Relaxed crystal structures

Bi4TeS2 (R-3m), relaxed in r2SCAN+rVV10:
{"group": "R-3m", "cell": {"a": 4.282, "c": 40.099}, "sites": [["Bi", "6c", 0, 0, 0.1454], ["Bi", "6c", 0, 0, 0.2814], ["Te", "3a", 0, 0, 0], ["S", "6c", 0, 0, 0.4176]]}

Sb4TeS2 (R-3m), relaxed in r2SCAN+rVV10:
{"group": "R-3m", "cell": {"a": 4.125, "c": 39.975}, "sites": [["Sb", "6c", 0, 0, 0.1468], ["Sb", "6c", 0, 0, 0.2822], ["Te", "3a", 0, 0, 0], ["S", "6c", 0, 0, 0.4174]]}

Sb4SeS2 (R-3m), relaxed in r2SCAN+rVV10:
{"group": "R-3m", "cell": {"a": 4.059, "c": 39.768}, "sites": [["Sb", "6c", 0, 0, 0.1464], ["Sb", "6c", 0, 0, 0.2868], ["Se", "3a", 0, 0, 0], ["S", "6c", 0, 0, 0.4141]]}

As4SeS2 (R-3m), relaxed in r2SCAN+rVV10:
{"group": "R-3m", "cell": {"a": 3.671, "c": 39.246}, "sites": [["As", "6c", 0, 0, 0.1497], ["As", "6c", 0, 0, 0.2879], ["Se", "3a", 0, 0, 0], ["S", "6c", 0, 0, 0.4128]]}

Bi4SeS2 (R-3m), relaxed in LDA:
{"group": "R-3m", "cell": {"a": 4.169, "c": 38.072}, "sites": [["Bi", "6c", 0, 0, 0.1433], ["Bi", "6c", 0, 0, 0.2851], ["Se", "3a", 0, 0, 0], ["S", "6c", 0, 0, 0.4175]]}
